Relaxed structures from a DFT study of Al(iPr-amd)(CH3) adsorbed on Al/Co-terminated CoAl(110)

They can include metastable forms and reference structures, such as a clean host or a free molecule. Learned potentials proposed many of the starting structures, and made any amorphous part.

A slab (Al57C9Co56H20N2), relaxed in rev-vdW-DF2 with the first 56 atoms held:
144
Lattice="13.9062 0 0 -4.6354 11.472 0 0 0 25" pbc="T T F"
Al 0 0 6
Al 6.953 0 6
Co 4.635 0.819 6
Co 11.589 0.819 6
Al 2.318 1.639 6
Al 9.271 1.639 6
Co 0 2.458 6
Co 6.953 2.458 6
Al 4.635 3.278 6
Al 11.589 3.278 6
Co 2.318 4.097 6
Co 9.271 4.097 6
Al 0 4.917 6
Al 6.953 4.917 6
Co -2.318 5.736 6
Co 4.635 5.736 6
Al 2.318 6.555 6
Al 9.271 6.555 6
Co 0 7.375 6
Co 6.953 7.375 6
Al -2.318 8.194 6
Al 4.635 8.194 6
Co 2.318 9.014 6
Co 9.271 9.014 6
Al 0 9.833 6
Al 6.953 9.833 6
Co -2.318 10.653 6
Co 4.635 10.653 6
Al 3.477 0 8.007
Al 10.43 0 8.007
Co 1.159 0.819 8.007
Co 8.112 0.819 8.007
Al 5.794 1.639 8.007
Al 12.747 1.639 8.007
Co 3.477 2.458 8.007
Co 10.43 2.458 8.007
Al 1.159 3.278 8.007
Al 8.112 3.278 8.007
Co -1.159 4.097 8.007
Co 5.794 4.097 8.007
Al 3.477 4.917 8.007
Al 10.43 4.917 8.007
Co 1.159 5.736 8.007
Co 8.112 5.736 8.007
Al -1.159 6.555 8.007
Al 5.794 6.555 8.007
Co 3.477 7.375 8.007
Co 10.43 7.375 8.007
Al 1.159 8.194 8.007
Al 8.112 8.194 8.007
Co -1.159 9.014 8.007
Co 5.794 9.014 8.007
Al -3.477 9.833 8.007
Al 3.477 9.833 8.007
Co 1.159 10.653 8.007
Co 8.112 10.653 8.007
Al 6.955 0.006 10.003
Co 4.62 0.819 10.016
Co 11.582 0.811 9.981
Al 9.266 1.636 10.011
Co 0.008 2.439 10.027
Co 6.954 2.461 9.992
Al 4.653 3.289 9.983
Al 11.581 3.275 10.013
Co 2.332 4.098 9.966
Co 9.269 4.094 9.994
Al 0.002 4.922 10.004
Al 6.956 4.919 10.017
Co 4.637 5.737 9.996
Co 11.588 5.729 9.992
Al 2.323 6.557 10.004
Al 9.27 6.551 10.011
Co -0.001 7.38 9.985
Co 6.955 7.373 9.992
Al -2.32 8.19 10.008
Al 4.639 8.193 10.017
Co 2.326 9.015 9.985
Co 9.262 9.016 9.98
Al 0.003 9.835 10.021
Al 6.946 9.829 10.004
Co 4.635 10.652 9.99
Al 0.001 0.005 10.058
Al 2.304 1.627 10.07
Co -2.318 10.686 10.074
Co 8.103 0.822 11.935
Co 3.519 2.504 11.922
Co 10.404 2.453 11.936
Co -1.15 4.083 11.932
Co 5.786 4.104 11.928
Co 8.121 5.732 11.939
Co 1.169 5.756 11.918
Co 3.479 7.362 11.939
Co 10.423 7.361 11.934
Co -1.152 8.972 11.937
Co 5.805 9.013 11.938
Co 8.057 10.625 11.94
Co 1.206 10.654 11.922
Al 12.68 1.614 12.047
Al 1.211 3.335 12.015
Al -3.507 9.804 12.017
Al 5.792 1.652 12.109
Al 8.1 3.277 12.135
Al 10.43 4.908 12.133
Al -1.16 6.532 12.106
Al 5.797 6.556 12.13
Al 1.183 8.19 12.083
Al 8.108 8.171 12.126
Al 3.499 9.822 12.125
Al 5.763 11.471 12.141
Al 3.47 4.917 12.155
Co 1.107 0.839 12.299
Al -1.1 11.455 12.255
H -0.727 3.529 14.026
H -0.695 8.937 14.118
N 3.052 0.023 14.196
C 1.577 0.07 14.162
Al 3.064 2.065 14.167
N 1.18 1.415 14.281
H -3.667 9.46 14.416
H 1.078 10.864 14.363
H 8.983 10.647 14.791
H 13.073 1.221 14.935
C -3.845 10.453 14.86
C -0.279 3.3 15.016
H 0.612 3.937 15.136
C 0.063 1.824 15.179
C -0.964 9.229 15.161
C -0.889 10.753 15.287
C 0.576 11.181 15.301
H 5.332 0.798 15.396
H -1.947 8.802 15.382
H 4.76 3.262 15.677
C 3.707 2.963 15.805
H -1.023 3.594 15.77
H -0.226 8.751 15.824
H -3.558 10.373 15.921
H 3.136 3.889 15.983
H 1.107 10.7 16.135
H -1.35 11.059 16.249
C 0.449 1.601 16.651
H 3.634 2.344 16.714
H 0.785 0.581 16.864
H 1.249 2.296 16.942
H -0.427 1.804 17.284

A slab (Al57C9Co56H20N2), relaxed in rev-vdW-DF2 with the first 56 atoms held:
144
Lattice="13.9062 0 0 -4.6354 11.472 0 0 0 25" pbc="T T F"
Al 0 0 6
Al 6.953 0 6
Co 4.635 0.819 6
Co 11.589 0.819 6
Al 2.318 1.639 6
Al 9.271 1.639 6
Co 0 2.458 6
Co 6.953 2.458 6
Al 4.635 3.278 6
Al 11.589 3.278 6
Co 2.318 4.097 6
Co 9.271 4.097 6
Al 0 4.917 6
Al 6.953 4.917 6
Co -2.318 5.736 6
Co 4.635 5.736 6
Al 2.318 6.555 6
Al 9.271 6.555 6
Co 0 7.375 6
Co 6.953 7.375 6
Al -2.318 8.194 6
Al 4.635 8.194 6
Co 2.318 9.014 6
Co 9.271 9.014 6
Al 0 9.833 6
Al 6.953 9.833 6
Co -2.318 10.653 6
Co 4.635 10.653 6
Al 3.477 0 8.007
Al 10.43 0 8.007
Co 1.159 0.819 8.007
Co 8.112 0.819 8.007
Al 5.794 1.639 8.007
Al 12.747 1.639 8.007
Co 3.477 2.458 8.007
Co 10.43 2.458 8.007
Al 1.159 3.278 8.007
Al 8.112 3.278 8.007
Co -1.159 4.097 8.007
Co 5.794 4.097 8.007
Al 3.477 4.917 8.007
Al 10.43 4.917 8.007
Co 1.159 5.736 8.007
Co 8.112 5.736 8.007
Al -1.159 6.555 8.007
Al 5.794 6.555 8.007
Co 3.477 7.375 8.007
Co 10.43 7.375 8.007
Al 1.159 8.194 8.007
Al 8.112 8.194 8.007
Co -1.159 9.014 8.007
Co 5.794 9.014 8.007
Al -3.477 9.833 8.007
Al 3.477 9.833 8.007
Co 1.159 10.653 8.007
Co 8.112 10.653 8.007
Al 0.006 0.002 10.011
Al 6.957 0.002 10.016
Co 4.64 0.822 9.991
Co 11.59 0.817 9.985
Al 2.318 1.637 10.017
Al 9.271 1.641 10.013
Co 0 2.458 9.994
Co 6.953 2.459 9.997
Al 4.636 3.278 10.015
Al 11.586 3.278 10.013
Co 2.318 4.095 9.996
Co 9.268 4.101 9.991
Al 0.001 4.913 10.016
Al 6.954 4.917 10.019
Co -2.315 5.73 9.986
Co 4.634 5.736 9.992
Al 2.317 6.554 10.015
Al 9.269 6.557 10.004
Co 0 7.376 9.993
Co 6.95 7.378 9.995
Al -2.32 8.193 10.02
Al 4.633 8.195 10.017
Co 2.317 9.014 9.99
Co 9.281 9.026 10.006
Al -0.003 9.835 10.013
Al 6.95 9.831 10.013
Co -2.331 10.64 10.021
Co 4.638 10.651 9.999
Co 1.153 0.807 11.936
Co 8.126 0.825 11.942
Co 3.48 2.462 11.941
Co 10.421 2.462 11.93
Co -1.159 4.087 11.94
Co 5.791 4.093 11.942
Co 1.159 5.734 11.941
Co 8.121 5.753 11.943
Co 3.474 7.372 11.938
Co 10.419 7.357 11.92
Co -1.166 9.014 11.946
Co 5.789 9.014 11.947
Co 1.162 10.657 11.934
Co 8.122 10.673 11.949
Al 3.478 0.012 12.08
Al 10.455 0.009 12.126
Al 5.802 1.638 12.134
Al 12.733 1.634 12.11
Al 1.157 3.27 12.131
Al 8.111 3.29 12.136
Al 3.474 4.916 12.132
Al 10.429 4.911 12.127
Al -1.163 6.543 12.1
Al 5.799 6.544 12.104
Al 1.163 8.192 12.108
Al 8.123 8.22 12.095
Al 3.47 9.841 12.117
Al -3.501 9.799 12.397
H -1.087 9.053 14.218
H 5.779 8.81 14.273
Al 8.457 10.802 14.287
N -3.656 9.889 14.609
H -2.195 11.328 14.639
H -2.883 7.281 14.881
H 7.392 7.136 15.233
C 9.582 8.815 15.192
N 8.289 9.045 15.21
C -1.21 9.519 15.219
C -2.431 10.437 15.254
H 11.556 1.108 15.361
C 5.893 8.681 15.368
H -0.298 10.103 15.415
H 13.236 1.647 15.456
C 12.585 0.762 15.556
C 10.245 7.543 15.613
H 9.521 6.719 15.662
H 5.096 7.998 15.698
C 7.266 8.124 15.72
H 5.738 9.664 15.842
H -1.265 8.71 15.963
H 12.632 0.42 16.603
H 10.723 7.648 16.6
H 1.107 0.191 16.692
C -2.716 10.924 16.677
H -1.814 11.392 17.098
C 7.397 7.966 17.239
H -2.997 10.087 17.337
H 8.365 7.539 17.534
H 6.605 7.303 17.614
H 7.288 8.946 17.728

A slab (Al57C9Co56H20N2), relaxed in rev-vdW-DF2 with the first 56 atoms held:
144
Lattice="13.9062 0 0 -4.6354 11.472 0 0 0 25" pbc="T T F"
Al 0 0 6
Al 6.953 0 6
Co 4.635 0.819 6
Co 11.589 0.819 6
Al 2.318 1.639 6
Al 9.271 1.639 6
Co 0 2.458 6
Co 6.953 2.458 6
Al 4.635 3.278 6
Al 11.589 3.278 6
Co 2.318 4.097 6
Co 9.271 4.097 6
Al 0 4.917 6
Al 6.953 4.917 6
Co -2.318 5.736 6
Co 4.635 5.736 6
Al 2.318 6.555 6
Al 9.271 6.555 6
Co 0 7.375 6
Co 6.953 7.375 6
Al -2.318 8.194 6
Al 4.635 8.194 6
Co 2.318 9.014 6
Co 9.271 9.014 6
Al 0 9.833 6
Al 6.953 9.833 6
Co -2.318 10.653 6
Co 4.635 10.653 6
Al 3.477 0 8.007
Al 10.43 0 8.007
Co 1.159 0.819 8.007
Co 8.112 0.819 8.007
Al 5.794 1.639 8.007
Al 12.747 1.639 8.007
Co 3.477 2.458 8.007
Co 10.43 2.458 8.007
Al 1.159 3.278 8.007
Al 8.112 3.278 8.007
Co -1.159 4.097 8.007
Co 5.794 4.097 8.007
Al 3.477 4.917 8.007
Al 10.43 4.917 8.007
Co 1.159 5.736 8.007
Co 8.112 5.736 8.007
Al -1.159 6.555 8.007
Al 5.794 6.555 8.007
Co 3.477 7.375 8.007
Co 10.43 7.375 8.007
Al 1.159 8.194 8.007
Al 8.112 8.194 8.007
Co -1.159 9.014 8.007
Co 5.794 9.014 8.007
Al -3.477 9.833 8.007
Al 3.477 9.833 8.007
Co 1.159 10.653 8.007
Co 8.112 10.653 8.007
Al 13.895 0.005 10.002
Co 4.637 0.805 10
Co 11.579 0.822 9.991
Al 9.266 1.639 10.018
Al 2.312 1.651 10.006
Co -0.005 2.457 9.988
Co 6.952 2.451 9.997
Al 4.638 3.277 10.011
Al 11.585 3.28 10.014
Co 2.322 4.097 9.992
Co 9.272 4.101 9.999
Al 0.002 4.907 10.003
Al 6.96 4.916 10.023
Co -2.322 5.747 9.993
Co 4.646 5.733 9.995
Al 2.33 6.546 10.009
Al 9.274 6.556 10.021
Co -0.005 7.384 9.993
Co 6.961 7.375 9.999
Al -2.301 8.208 10.044
Al 4.642 8.194 10.013
Co 2.31 9.023 10.001
Co 9.278 9.006 9.991
Al -0.009 9.826 10.029
Al 6.951 9.832 10.015
Co -2.311 10.651 9.988
Co 4.628 10.654 9.997
Al 2.306 11.463 10.044
Co 1.138 0.826 11.923
Co 8.113 0.82 11.95
Co 3.486 2.465 11.934
Co 10.426 2.467 11.944
Co -1.153 4.088 11.931
Co 5.793 4.088 11.943
Co 1.164 5.701 11.926
Co 3.51 7.364 11.934
Co 5.803 9.008 11.944
Co 8.102 10.66 11.931
Co 8.132 5.744 11.952
Al -1.131 6.533 12.046
Co 10.461 7.397 11.995
Al -3.49 9.867 12.031
Co 1.086 10.566 12.045
Al 10.428 0 12.129
Al 3.415 0.054 12.061
Al 5.784 1.627 12.105
Al 12.736 1.642 12.124
Al 1.165 3.263 12.128
Al 8.115 3.283 12.126
Al 3.482 4.915 12.136
Al 10.448 4.936 12.147
Al 5.812 6.549 12.133
Al 1.215 8.103 12.052
Al 8.136 8.199 12.139
Co -1.085 9.057 12.15
Al 3.477 9.82 12.119
C -0.148 10.045 13.748
H 0.925 10.546 13.755
Al -2.543 8.058 14.016
H -0.74 10.794 14.31
H 0.037 9.222 14.461
H 8.607 10.265 14.495
H -1.211 4.822 14.576
H 1.47 0.239 14.716
H 0.771 6.487 14.745
N -1.711 7.33 15.628
N -3.043 9.091 15.599
C 8.627 10.112 15.589
C -1.332 4.904 15.67
C 1.421 0.079 15.807
C 0.612 6.514 15.837
H 8.175 9.132 15.803
H 11.514 4.735 15.909
H 8.002 10.897 16.041
H -0.734 4.101 16.127
C -3.849 10.195 16.124
H 2.443 0.15 16.212
H 0.821 0.898 16.235
C -0.862 6.27 16.172
H 0.951 7.493 16.21
H 1.248 5.734 16.282
C -2.265 8.308 16.358
H -3.904 10.085 17.221
H -0.973 6.271 17.27
C -2.043 8.506 17.83
H -1.076 8.098 18.142
H -2.071 9.572 18.086
H -2.831 8 18.409

A slab (Al57C9Co56H20N2), relaxed in rev-vdW-DF2 with the first 56 atoms held:
144
Lattice="13.9062 0 0 -4.6354 11.472 0 0 0 25" pbc="T T F"
Al 0 0 6
Al 6.953 0 6
Co 4.635 0.819 6
Co 11.589 0.819 6
Al 2.318 1.639 6
Al 9.271 1.639 6
Co 0 2.458 6
Co 6.953 2.458 6
Al 4.635 3.278 6
Al 11.589 3.278 6
Co 2.318 4.097 6
Co 9.271 4.097 6
Al 0 4.917 6
Al 6.953 4.917 6
Co -2.318 5.736 6
Co 4.635 5.736 6
Al 2.318 6.555 6
Al 9.271 6.555 6
Co 0 7.375 6
Co 6.953 7.375 6
Al -2.318 8.194 6
Al 4.635 8.194 6
Co 2.318 9.014 6
Co 9.271 9.014 6
Al 0 9.833 6
Al 6.953 9.833 6
Co -2.318 10.653 6
Co 4.635 10.653 6
Al 3.477 0 8.007
Al 10.43 0 8.007
Co 1.159 0.819 8.007
Co 8.112 0.819 8.007
Al 5.794 1.639 8.007
Al 12.747 1.639 8.007
Co 3.477 2.458 8.007
Co 10.43 2.458 8.007
Al 1.159 3.278 8.007
Al 8.112 3.278 8.007
Co -1.159 4.097 8.007
Co 5.794 4.097 8.007
Al 3.477 4.917 8.007
Al 10.43 4.917 8.007
Co 1.159 5.736 8.007
Co 8.112 5.736 8.007
Al -1.159 6.555 8.007
Al 5.794 6.555 8.007
Co 3.477 7.375 8.007
Co 10.43 7.375 8.007
Al 1.159 8.194 8.007
Al 8.112 8.194 8.007
Co -1.159 9.014 8.007
Co 5.794 9.014 8.007
Al -3.477 9.833 8.007
Al 3.477 9.833 8.007
Co 1.159 10.653 8.007
Co 8.112 10.653 8.007
Co 4.641 0.822 9.99
Co 11.589 0.825 9.998
Al 2.323 1.63 10.011
Al 9.276 1.637 10.018
Co -0.008 2.472 10.002
Co 6.963 2.453 9.991
Al 4.645 3.274 10.004
Al 11.6 3.287 10.044
Co 2.311 4.107 9.996
Co 9.278 4.095 9.996
Al 0.007 4.923 10.026
Al 6.954 4.914 10.016
Co -2.307 5.734 10.004
Co 4.628 5.741 9.992
Al 2.298 6.542 10.039
Al 9.267 6.554 10.015
Co -0.005 7.368 9.985
Co 6.948 7.371 10.001
Al -2.331 8.206 10.006
Al 4.638 8.193 10.015
Co 2.325 9.003 9.987
Co 9.262 9.014 9.995
Al -0.002 9.845 10
Al 6.949 9.832 10.024
Co 4.636 10.647 10
Co -2.322 10.655 9.991
Al 2.323 11.469 10.016
Al 9.267 11.47 10.011
Co 1.154 0.788 11.935
Co 8.12 0.805 11.946
Co 3.512 2.443 11.929
Co 10.43 2.454 11.949
Co 5.803 4.082 11.931
Co 8.103 5.733 11.946
Co 10.421 7.371 11.934
Co -1.161 9.039 11.918
Co 5.78 8.997 11.95
Co 1.156 10.661 11.933
Co 8.118 10.654 11.944
Co -1.054 4.133 12.04
Co 3.453 7.356 11.973
Al 1.127 8.223 12.016
Al 3.476 0.005 12.135
Al 5.812 1.63 12.137
Al 12.759 1.64 12.12
Al 1.229 3.198 12.061
Al 8.112 3.27 12.129
Al 3.494 4.882 12.059
Al 10.435 4.924 12.1
Co 1.096 5.682 12.131
Al -1.185 6.637 12.075
Al 8.106 8.19 12.131
Al -3.477 9.819 12.136
Al 3.461 9.811 12.149
Al 5.798 11.46 12.128
Al 5.771 6.538 12.151
C -0.225 5.208 13.716
H -0.991 4.311 13.76
Al 2.503 6.755 13.975
H -0.779 6.008 14.254
H 0.521 4.845 14.443
H 0.966 9.505 14.569
H 4.885 4.371 14.86
H 2.565 3.247 15.001
N 1.67 7.78 15.388
H -1.01 8.303 15.356
C 1.011 9.07 15.588
N 2.774 5.902 15.693
C 4.816 4.577 15.941
H 2.865 10.113 16.033
C 2.546 3.478 16.079
C -0.443 8.943 16.05
H -0.922 9.934 16.052
H 5.4 5.485 16.152
C 2.087 6.889 16.296
H 1.496 3.594 16.392
C 3.357 4.747 16.368
C 1.84 10.047 16.427
H 1.393 11.052 16.372
H 5.278 3.73 16.471
H 2.972 2.614 16.612
H -0.532 8.521 17.063
H 3.337 4.931 17.457
H 1.893 9.76 17.487
C 1.848 6.942 17.776
H 1.196 7.774 18.049
H 1.387 6.004 18.118
H 2.804 7.053 18.311
